Relaxed structures: I-42d CuAlS2(101) on P42/mnm MgF2(110)

3 cells of CuAlS2(101) on 5 of MgF2(110), with [11-1] along [1-10]; the film is strained by +4.9% and +1.0% in the plane and −2.8% along its normal. The learned potential PET-MAD placed the film on the substrate, for up to three pairs of terminations. DFT then relaxed up to 6 Å on each side of the interface, with the rest of the substrate held and the rest of the film rigid, and the same atoms of each slab alone.

The interface (24 Al, 24 Cu, 120 F, 60 Mg and 48 S atoms), relaxed in r2SCAN+rVV10:
276
Lattice="0 6.4861 0 -15.1333 0 0 0 0 51.2" pbc="T T F"
F -12.109 0.006 6.881
F -9.083 0.006 6.881
F -6.056 0.006 6.881
F -3.029 0.006 6.881
F -0.003 0.006 6.881
Mg -13.622 0.001 8.032
Mg -10.595 0.001 8.032
Mg -7.568 0.001 8.032
Mg -4.542 0.001 8.032
Mg -1.515 0.001 8.032
F -13.618 2.018 8.08
F -10.592 2.018 8.08
F -7.565 2.018 8.08
F -4.538 2.018 8.08
F -1.512 2.018 8.08
F -13.618 4.469 8.068
F -10.591 4.469 8.068
F -7.565 4.469 8.068
F -4.538 4.469 8.068
F -1.511 4.469 8.068
Mg -15.132 3.244 8.287
Mg -12.105 3.244 8.287
Mg -9.078 3.244 8.287
Mg -6.052 3.244 8.287
Mg -3.025 3.244 8.287
F -12.109 6.482 9.438
F -9.082 6.482 9.438
F -6.055 6.482 9.438
F -3.029 6.482 9.438
F -0.002 6.482 9.438
F -12.107 3.248 10.194
F -9.08 3.248 10.194
F -6.053 3.248 10.194
F -3.027 3.248 10.194
F 0 3.248 10.194
Mg -12.106 0 11.411
Mg -9.08 0 11.411
Mg -6.053 0 11.411
Mg -3.026 0 11.411
Mg 0 0 11.411
F -13.62 1.288 11.444
F -10.593 1.288 11.444
F -7.566 1.288 11.444
F -4.54 1.288 11.444
F -1.513 1.288 11.444
F -13.619 5.201 11.449
F -10.593 5.201 11.449
F -7.566 5.201 11.449
F -4.539 5.201 11.449
F -1.513 5.201 11.449
Mg -13.62 3.245 11.491
Mg -10.593 3.245 11.491
Mg -7.567 3.245 11.491
Mg -4.54 3.245 11.491
Mg -1.513 3.245 11.491
F -12.107 3.243 12.742
F -9.08 3.243 12.742
F -6.053 3.243 12.742
F -3.027 3.243 12.742
F 0 3.243 12.742
F -12.107 0 13.425
F -9.08 0 13.425
F -6.053 0 13.425
F -3.027 0 13.425
F 0 0 13.425
Mg -13.62 0 14.705
Mg -10.593 0 14.705
Mg -7.567 0 14.705
Mg -4.54 0 14.705
Mg -1.513 0 14.705
F -13.62 1.963 14.705
F -10.593 1.963 14.705
F -7.567 1.963 14.705
F -4.54 1.963 14.705
F -1.513 1.963 14.705
Mg -12.107 3.243 14.705
Mg -9.08 3.243 14.705
Mg -6.053 3.243 14.705
Mg -3.027 3.243 14.705
Mg 0 3.243 14.705
F -13.62 4.523 14.705
F -10.593 4.523 14.705
F -7.567 4.523 14.705
F -4.54 4.523 14.705
F -1.513 4.523 14.705
F -12.107 0 15.985
F -9.08 0 15.985
F -6.053 0 15.985
F -3.027 0 15.985
F 0 0 15.985
F -12.107 3.243 16.668
F -9.08 3.243 16.668
F -6.053 3.243 16.668
F -3.027 3.243 16.668
F 0 3.243 16.668
Mg -12.107 0 17.948
Mg -9.08 0 17.948
Mg -6.053 0 17.948
Mg -3.027 0 17.948
Mg 0 0 17.948
F -13.62 1.28 17.948
F -10.593 1.28 17.948
F -7.567 1.28 17.948
F -4.54 1.28 17.948
F -1.513 1.28 17.948
Mg -13.62 3.243 17.948
Mg -10.593 3.243 17.948
Mg -7.567 3.243 17.948
Mg -4.54 3.243 17.948
Mg -1.513 3.243 17.948
F -13.62 5.206 17.948
F -10.593 5.206 17.948
F -7.567 5.206 17.948
F -4.54 5.206 17.948
F -1.513 5.206 17.948
F -12.107 3.243 19.227
F -9.08 3.243 19.227
F -6.053 3.243 19.227
F -3.027 3.243 19.227
F 0 3.243 19.227
F -12.107 0 19.911
F -9.08 0 19.911
F -6.053 0 19.911
F -3.027 0 19.911
F 0 0 19.911
Mg -13.612 0.01 21.192
Mg -10.596 0.008 21.213
Mg -7.568 0 21.186
F -13.617 1.966 21.174
F -7.582 1.962 21.212
F -4.539 1.958 21.217
F -1.508 1.956 21.183
Mg -15.132 3.249 21.196
Mg -6.059 3.235 21.194
Mg -3.012 3.228 21.207
Mg -12.117 3.26 21.175
F -13.629 4.539 21.154
F -10.569 4.528 21.226
F -7.565 4.523 21.215
F -4.532 4.512 21.237
F -1.53 4.522 21.186
Mg -4.533 6.478 21.211
Mg -1.519 6.48 21.174
F -10.579 1.977 21.252
Mg -9.07 3.251 21.258
F -0.015 6.466 22.437
F -6.067 0.003 22.487
F -3.012 0.026 22.501
F -12.104 6.481 22.502
F -9.06 6.477 22.495
F -12.163 3.344 23.098
F -0.017 3.266 23.144
F -6.088 3.192 23.154
F -2.969 3.172 23.207
F -9.023 3.294 23.36
F -13.692 1.321 24.263
F -4.537 5.165 24.341
Mg -15.131 0.005 24.35
F -10.573 1.353 24.378
Mg -4.545 3.178 24.359
Mg -10.697 3.32 24.389
F -1.482 5.191 24.391
Mg -6.042 6.435 24.445
Mg -9.089 0.026 24.454
Mg -12.123 0.132 24.509
F -4.539 1.193 24.529
F -7.515 1.259 24.543
Mg -1.452 3.214 24.535
Mg -13.651 3.296 24.501
F -10.627 5.274 24.521
Mg -3.012 6.413 24.494
F -1.506 1.226 24.599
F -7.564 5.222 24.565
F -13.607 5.306 24.566
Mg -7.438 3.241 24.654
F -12.11 3.181 25.593
F -5.836 3.319 25.717
F -15.118 3.374 25.706
F -3.165 3.071 25.795
F -9.331 0.208 26.376
S -8.533 3.237 26.976
S -3.103 5.709 27.024
S -13.012 0.85 27.072
Al -3.317 3.535 27.533
Al -8.624 1.095 27.669
S -6.646 0.013 27.858
S -1.536 2.289 28.125
S -11.627 4.262 28.174
Al -13.345 5.596 28.339
Al -7.111 4.344 28.415
Al -2.067 0.219 28.7
Al -12.066 2.131 28.668
S -5.104 3.272 28.953
S -10.135 1.068 29.335
S -0.199 5.4 29.271
Cu -5.547 1.079 29.661
Cu -0.468 3.19 29.928
Cu -10.506 5.34 29.852
S -8.464 4.356 30.305
S -3.561 0.048 30.39
S -13.596 2.163 30.385
Cu -4.128 4.299 30.833
Cu -14.108 6.442 30.903
Cu -9.01 2.222 30.982
S -7.035 1.1 31.488
S -2.1 3.272 31.557
S -12.129 5.395 31.553
Al -2.555 1.117 32.108
Al -12.628 3.249 32.119
Al -7.571 5.448 32.077
S -0.585 0.039 32.644
S -10.674 2.201 32.644
S -5.629 4.363 32.644
Al -11.102 0.041 33.224
Al -6.057 2.203 33.224
Al -1.013 4.365 33.224
S -4.087 1.147 33.769
S -14.176 3.309 33.769
S -9.132 5.471 33.769
Cu -14.605 1.114 34.377
Cu -9.56 3.276 34.377
Cu -4.516 5.438 34.377
S -12.609 0.045 34.935
S -7.564 2.207 34.935
S -2.52 4.369 34.935
Cu -8.037 0.022 35.535
Cu -2.992 2.184 35.535
Cu -13.081 4.346 35.535
S -1.025 1.076 36.108
S -11.114 3.238 36.108
S -6.07 5.4 36.108
Al -11.602 1.088 36.678
Al -6.558 3.25 36.678
Al -1.513 5.412 36.678
S -9.648 0.003 37.221
S -4.604 2.165 37.221
S -14.693 4.327 37.221
Al -5.032 0.006 37.801
Al -15.121 2.168 37.801
Al -10.076 4.33 37.801
S -13.151 1.111 38.346
S -8.106 3.273 38.346
S -3.062 5.435 38.346
Cu -8.535 1.078 38.953
Cu -3.49 3.24 38.953
Cu -13.579 5.402 38.953
S -6.538 0.009 39.511
S -1.494 2.171 39.511
S -11.583 4.333 39.511
Cu -2.009 0.01 40.153
Cu -12.098 2.172 40.153
Cu -7.053 4.335 40.153
S -10.109 1.084 40.65
S -5.065 3.246 40.65
S -0.02 5.408 40.65
Al -5.58 1.115 41.246
Al -0.536 3.277 41.246
Al -10.625 5.439 41.246
S -13.745 2.152 41.792
S -8.701 4.314 41.792
S -3.656 6.476 41.792
Al -9.178 2.159 42.454
Al -4.134 4.322 42.454
Al -14.222 6.484 42.454
S -7.201 0.992 42.868
S -2.156 3.154 42.868
S -12.245 5.316 42.868
Cu -2.024 0.819 43.088
Cu -12.112 2.981 43.088
Cu -7.068 5.144 43.088
Cu -11.295 0.527 43.74
Cu -6.25 2.689 43.74
Cu -1.206 4.851 43.74
S -0.277 0.178 44.317
S -10.365 2.34 44.317
S -5.321 4.502 44.317

The strained slab of I-42d CuAlS2(101) alone (24 Al, 24 Cu and 48 S atoms), relaxed in r2SCAN+rVV10:
96
Lattice="0 6.4861 0 -15.1333 0 0 0 0 30.72" pbc="T T F"
S -13.104 1.086 6.675
S -8.06 3.248 6.674
S -3.015 5.41 6.676
S -6.606 0.019 7.683
S -1.561 2.182 7.683
S -11.65 4.344 7.682
Al -8.295 1.437 7.826
Al -3.251 3.598 7.827
Al -13.339 5.761 7.827
Al -2.052 0.078 8.286
Al -12.141 2.239 8.285
Al -7.097 4.401 8.285
S -10.195 1.087 8.928
S -5.151 3.249 8.928
S -0.106 5.411 8.928
Cu -5.544 1.027 9.472
Cu -0.499 3.189 9.472
Cu -10.587 5.351 9.472
S -3.5 0.062 10.073
S -13.588 2.224 10.073
S -8.544 4.386 10.073
Cu -14.1 0.019 10.597
Cu -9.056 2.181 10.597
Cu -4.012 4.343 10.597
S -7.071 1.108 11.243
S -2.026 3.27 11.243
S -12.115 5.432 11.243
Al -2.529 1.125 11.813
Al -12.618 3.288 11.813
Al -7.573 5.449 11.813
S -0.568 0.061 12.354
S -10.657 2.223 12.354
S -5.613 4.385 12.354
Al -11.085 0.063 12.934
Al -6.041 2.225 12.934
Al -0.997 4.387 12.934
S -4.071 1.169 13.479
S -14.16 3.331 13.479
S -9.115 5.493 13.479
Cu -14.588 1.136 14.087
Cu -9.544 3.298 14.087
Cu -4.499 5.46 14.087
S -12.592 0.067 14.644
S -7.548 2.229 14.644
S -2.503 4.391 14.644
Cu -8.02 0.044 15.245
Cu -2.976 2.206 15.245
Cu -13.065 4.368 15.245
S -1.009 1.098 15.818
S -11.098 3.26 15.818
S -6.053 5.422 15.818
Al -11.586 1.11 16.387
Al -6.541 3.272 16.387
Al -1.497 5.434 16.387
S -9.632 0.025 16.93
S -4.587 2.187 16.93
S -14.676 4.349 16.93
Al -5.015 0.028 17.511
Al -15.104 2.19 17.511
Al -10.06 4.352 17.511
S -13.134 1.133 18.055
S -8.09 3.295 18.055
S -3.045 5.457 18.055
Cu -8.518 1.1 18.663
Cu -3.474 3.262 18.663
Cu -13.563 5.424 18.663
S -6.522 0.031 19.221
S -1.478 2.193 19.221
S -11.566 4.356 19.221
Cu -1.992 0.032 19.863
Cu -12.081 2.194 19.863
Cu -7.037 4.357 19.863
S -10.093 1.106 20.36
S -5.048 3.268 20.36
S -0.004 5.43 20.36
Al -5.564 1.137 20.955
Al -0.519 3.299 20.955
Al -10.608 5.461 20.955
S -3.64 0.012 21.502
S -13.729 2.174 21.502
S -8.684 4.336 21.502
Al -14.206 0.02 22.164
Al -9.162 2.182 22.164
Al -4.117 4.344 22.164
S -7.184 1.014 22.578
S -2.14 3.176 22.578
S -12.229 5.338 22.578
Cu -2.007 0.841 22.797
Cu -12.096 3.003 22.797
Cu -7.052 5.165 22.797
Cu -11.278 0.549 23.45
Cu -6.234 2.711 23.45
Cu -1.19 4.873 23.45
S -0.26 0.2 24.026
S -10.349 2.362 24.026
S -5.304 4.524 24.026

The interface (24 Al, 24 Cu, 120 F, 60 Mg and 48 S atoms), relaxed in r2SCAN+rVV10:
276
Lattice="0 6.4861 0 -15.1333 0 0 0 0 51.2" pbc="T T F"
F -12.109 0.006 6.716
F -9.083 0.006 6.716
F -6.056 0.006 6.716
F -3.029 0.006 6.716
F -0.003 0.006 6.716
Mg -13.622 0.001 7.867
Mg -10.595 0.001 7.867
Mg -7.568 0.001 7.867
Mg -4.542 0.001 7.867
Mg -1.515 0.001 7.867
F -13.618 2.018 7.915
F -10.592 2.018 7.915
F -7.565 2.018 7.915
F -4.538 2.018 7.915
F -1.512 2.018 7.915
F -13.618 4.469 7.903
F -10.591 4.469 7.903
F -7.565 4.469 7.903
F -4.538 4.469 7.903
F -1.511 4.469 7.903
Mg -15.132 3.244 8.122
Mg -12.105 3.244 8.122
Mg -9.078 3.244 8.122
Mg -6.052 3.244 8.122
Mg -3.025 3.244 8.122
F -12.109 6.482 9.273
F -9.082 6.482 9.273
F -6.055 6.482 9.273
F -3.029 6.482 9.273
F -0.002 6.482 9.273
F -12.107 3.248 10.029
F -9.08 3.248 10.029
F -6.053 3.248 10.029
F -3.027 3.248 10.029
F 0 3.248 10.029
Mg -12.106 0 11.246
Mg -9.08 0 11.246
Mg -6.053 0 11.246
Mg -3.026 0 11.246
Mg 0 0 11.246
F -13.62 1.288 11.279
F -10.593 1.288 11.279
F -7.566 1.288 11.279
F -4.54 1.288 11.279
F -1.513 1.288 11.279
Mg -13.62 3.245 11.326
Mg -10.593 3.245 11.326
Mg -7.567 3.245 11.326
Mg -4.54 3.245 11.326
Mg -1.513 3.245 11.326
F -13.619 5.201 11.284
F -10.593 5.201 11.284
F -7.566 5.201 11.284
F -4.539 5.201 11.284
F -1.513 5.201 11.284
F -12.107 3.243 12.577
F -9.08 3.243 12.577
F -6.053 3.243 12.577
F -3.027 3.243 12.577
F 0 3.243 12.577
F -12.107 0 13.26
F -9.08 0 13.26
F -6.053 0 13.26
F -3.027 0 13.26
F 0 0 13.26
Mg -13.62 0 14.54
Mg -10.593 0 14.54
Mg -7.567 0 14.54
Mg -4.54 0 14.54
Mg -1.513 0 14.54
F -13.62 1.963 14.54
F -10.593 1.963 14.54
F -7.567 1.963 14.54
F -4.54 1.963 14.54
F -1.513 1.963 14.54
Mg -12.107 3.243 14.54
Mg -9.08 3.243 14.54
Mg -6.053 3.243 14.54
Mg -3.027 3.243 14.54
Mg 0 3.243 14.54
F -13.62 4.523 14.54
F -10.593 4.523 14.54
F -7.567 4.523 14.54
F -4.54 4.523 14.54
F -1.513 4.523 14.54
F -12.107 0 15.82
F -9.08 0 15.82
F -6.053 0 15.82
F -3.027 0 15.82
F 0 0 15.82
F -12.107 3.243 16.503
F -9.08 3.243 16.503
F -6.053 3.243 16.503
F -3.027 3.243 16.503
F 0 3.243 16.503
Mg -12.107 0 17.783
Mg -9.08 0 17.783
Mg -6.053 0 17.783
Mg -3.027 0 17.783
Mg 0 0 17.783
F -13.62 1.28 17.783
F -10.593 1.28 17.783
F -7.567 1.28 17.783
F -4.54 1.28 17.783
F -1.513 1.28 17.783
Mg -13.62 3.243 17.783
Mg -10.593 3.243 17.783
Mg -7.567 3.243 17.783
Mg -4.54 3.243 17.783
Mg -1.513 3.243 17.783
F -13.62 5.206 17.783
F -10.593 5.206 17.783
F -7.567 5.206 17.783
F -4.54 5.206 17.783
F -1.513 5.206 17.783
F -12.107 3.243 19.063
F -9.08 3.243 19.063
F -6.053 3.243 19.063
F -3.027 3.243 19.063
F 0 3.243 19.063
F -12.107 0 19.746
F -9.08 0 19.746
F -6.053 0 19.746
F -3.027 0 19.746
F 0 0 19.746
Mg -7.555 0.007 21.023
Mg -4.553 0.007 21.027
Mg -1.513 0.002 20.992
F -13.619 1.954 21.026
F -10.583 1.956 21.031
F -7.568 1.964 21.038
F -4.547 1.966 21.037
F -1.516 1.959 21.015
Mg -6.059 3.252 21.046
F -10.601 4.524 21.043
F -7.572 4.532 21.036
F -4.538 4.534 21.042
F -1.51 4.53 21.037
Mg -13.612 6.483 21.024
Mg -10.598 6.483 21.006
Mg -12.101 3.23 21.066
Mg -9.082 3.246 21.073
Mg -3.024 3.244 21.055
Mg 0 3.237 21.053
F -13.613 4.523 21.058
F -12.096 0.033 22.331
F -3.02 0.029 22.287
F -0.01 0.002 22.299
F -9.084 6.471 22.276
F -6.052 0.007 22.358
F -12.081 3.167 23.038
F -3.018 3.243 23.019
F -0.008 3.191 23.011
F -6.077 3.274 23.004
F -9.088 3.238 23.062
Mg -3.037 0.063 24.192
Mg -15.129 6.425 24.216
Mg -9.072 6.431 24.176
F -7.615 1.253 24.265
Mg -4.588 3.312 24.333
F -13.561 5.212 24.287
F -10.565 5.164 24.284
F -1.562 5.286 24.345
Mg -12.081 6.453 24.295
Mg -6.067 0.064 24.37
F -13.662 1.181 24.439
F -10.547 1.166 24.432
F -4.519 1.306 24.387
F -1.491 1.261 24.434
Mg -13.601 3.195 24.366
Mg -7.57 3.242 24.404
Mg -1.499 3.277 24.429
F -7.577 5.242 24.424
F -4.546 5.318 24.38
Mg -10.579 3.172 24.463
F -3.106 3.411 25.515
F -15.067 3.554 25.495
F -12.128 2.961 25.577
F -6.06 3.277 25.553
F -9.039 3.097 25.667
S -6.583 0.467 27.156
S -11.469 5.196 27.189
Cu -8.462 1.536 27.372
S -1.354 2.337 27.552
Cu -3.341 3.187 27.653
Cu -13.51 5.424 27.702
Cu -12.1 3.232 28.182
Cu -6.987 5.085 28.323
S -10.287 1.763 28.555
S -5.228 3.644 28.584
Cu -2.032 0.641 28.738
S -0.236 5.708 28.712
Al -5.793 1.459 29.015
Al -10.721 6.044 29.086
Al -0.657 3.511 29.239
S -13.714 2.588 29.682
S -8.778 4.888 29.656
S -3.908 0.344 29.78
Al -14.164 0.427 30.273
Al -9.164 2.733 30.272
Al -4.173 4.652 30.33
S -7.228 1.627 30.799
S -12.193 5.909 30.838
S -2.188 3.696 30.936
Cu -2.629 1.46 31.392
Cu -12.675 3.699 31.427
Cu -7.661 5.911 31.415
S -0.558 0.51 31.978
S -10.653 2.684 31.993
S -5.678 4.828 32.027
Cu -11.175 0.51 32.599
Cu -6.13 2.672 32.599
Cu -1.086 4.834 32.599
S -4.163 1.564 33.173
S -14.252 3.726 33.173
S -9.207 5.888 33.173
Al -14.74 1.576 33.742
Al -9.695 3.738 33.742
Al -4.651 5.9 33.742
S -12.786 0.491 34.285
S -7.742 2.653 34.285
S -2.697 4.815 34.285
Al -8.17 0.494 34.865
Al -3.125 2.656 34.865
Al -13.214 4.818 34.865
S -1.155 1.599 35.41
S -11.244 3.761 35.41
S -6.2 5.923 35.41
Cu -11.673 1.566 36.018
Cu -6.628 3.728 36.018
Cu -1.584 5.89 36.018
S -9.676 0.498 36.575
S -4.632 2.66 36.575
S -14.721 4.822 36.575
Cu -5.105 0.474 37.176
Cu -0.06 2.636 37.176
Cu -10.149 4.798 37.176
S -13.226 1.528 37.749
S -8.182 3.69 37.749
S -3.138 5.852 37.749
Al -8.67 1.54 38.319
Al -3.625 3.702 38.319
Al -13.714 5.864 38.319
S -6.716 0.455 38.861
S -1.671 2.617 38.861
S -11.76 4.779 38.861
Al -2.1 0.458 39.442
Al -12.189 2.62 39.442
Al -7.144 4.782 39.442
S -10.225 1.575 39.98
S -5.181 3.737 39.98
S -0.136 5.899 39.98
Cu -5.58 1.557 40.667
Cu -0.535 3.719 40.667
Cu -10.624 5.881 40.667
S -3.592 0.457 41.149
S -13.681 2.619 41.149
S -8.636 4.782 41.149
Cu -14.327 0.433 41.833
Cu -9.283 2.595 41.833
Cu -4.238 4.757 41.833
S -7.243 1.53 42.272
S -2.198 3.693 42.272
S -12.287 5.855 42.272
Al -2.614 1.504 42.944
Al -12.702 3.666 42.944
Al -7.658 5.828 42.944
Al -10.69 0.495 43.344
Al -5.645 2.657 43.344
Al -0.601 4.819 43.344
S -0.684 0.519 43.589
S -10.773 2.681 43.589
S -5.729 4.843 43.589
S -4.157 1.613 44.516
S -14.246 3.776 44.516
S -9.201 5.938 44.516

The strained slab of I-42d CuAlS2(101) alone (24 Al, 24 Cu and 48 S atoms), relaxed in r2SCAN+rVV10:
96
Lattice="0 6.4861 0 -15.1333 0 0 0 0 30.72" pbc="T T F"
S -6.434 0.531 6.707
S -1.389 2.694 6.708
S -11.478 4.855 6.708
Cu -8.415 1.105 7.23
Cu -3.37 3.267 7.231
Cu -13.459 5.43 7.231
Cu -2.022 0.949 7.938
Cu -12.109 3.108 7.937
Cu -7.066 5.272 7.937
S -10.322 1.548 8.123
S -5.277 3.711 8.122
S -0.233 5.874 8.122
Al -5.744 1.493 8.577
Al -0.699 3.655 8.578
Al -10.789 5.816 8.578
S -3.766 0.437 9.213
S -13.854 2.6 9.213
S -8.81 4.761 9.213
Al -14.216 0.431 9.797
Al -9.171 2.592 9.797
Al -4.127 4.755 9.797
S -7.199 1.578 10.357
S -2.155 3.741 10.357
S -12.244 5.903 10.357
Cu -2.611 1.532 10.903
Cu -12.7 3.694 10.903
Cu -7.655 5.855 10.903
S -0.59 0.508 11.501
S -10.679 2.67 11.501
S -5.635 4.832 11.501
Cu -11.175 0.506 12.098
Cu -6.13 2.668 12.098
Cu -1.086 4.83 12.098
S -4.163 1.56 12.671
S -14.252 3.722 12.671
S -9.208 5.884 12.671
Al -14.74 1.572 13.24
Al -9.696 3.734 13.24
Al -4.651 5.896 13.24
S -12.786 0.487 13.783
S -7.742 2.649 13.783
S -2.697 4.811 13.783
Al -8.17 0.49 14.363
Al -3.126 2.652 14.363
Al -13.214 4.814 14.363
S -1.155 1.595 14.908
S -11.244 3.757 14.908
S -6.2 5.919 14.908
Cu -11.673 1.562 15.516
Cu -6.628 3.724 15.516
Cu -1.584 5.886 15.516
S -9.677 0.494 16.073
S -4.632 2.656 16.073
S -14.721 4.818 16.073
Cu -5.105 0.47 16.674
Cu -0.06 2.632 16.674
Cu -10.149 4.794 16.674
S -13.227 1.524 17.247
S -8.182 3.686 17.247
S -3.138 5.848 17.247
Al -8.67 1.536 17.817
Al -3.626 3.698 17.817
Al -13.714 5.86 17.817
S -6.716 0.451 18.36
S -1.672 2.613 18.36
S -11.761 4.775 18.36
Al -2.1 0.454 18.94
Al -12.189 2.616 18.94
Al -7.144 4.778 18.94
S -10.226 1.57 19.478
S -5.181 3.732 19.478
S -0.137 5.894 19.478
Cu -5.58 1.552 20.166
Cu -0.535 3.714 20.166
Cu -10.624 5.876 20.166
S -3.592 0.453 20.647
S -13.681 2.615 20.647
S -8.637 4.777 20.647
Cu -14.327 0.428 21.331
Cu -9.283 2.59 21.331
Cu -4.239 4.752 21.331
S -7.243 1.526 21.77
S -2.198 3.688 21.77
S -12.287 5.85 21.77
Al -2.614 1.499 22.442
Al -12.703 3.661 22.442
Al -7.658 5.823 22.442
Al -10.69 0.491 22.843
Al -5.646 2.653 22.843
Al -0.601 4.815 22.843
S -0.684 0.515 23.087
S -10.773 2.677 23.087
S -5.729 4.839 23.087
S -4.157 1.609 24.014
S -14.246 3.771 24.014
S -9.201 5.933 24.014
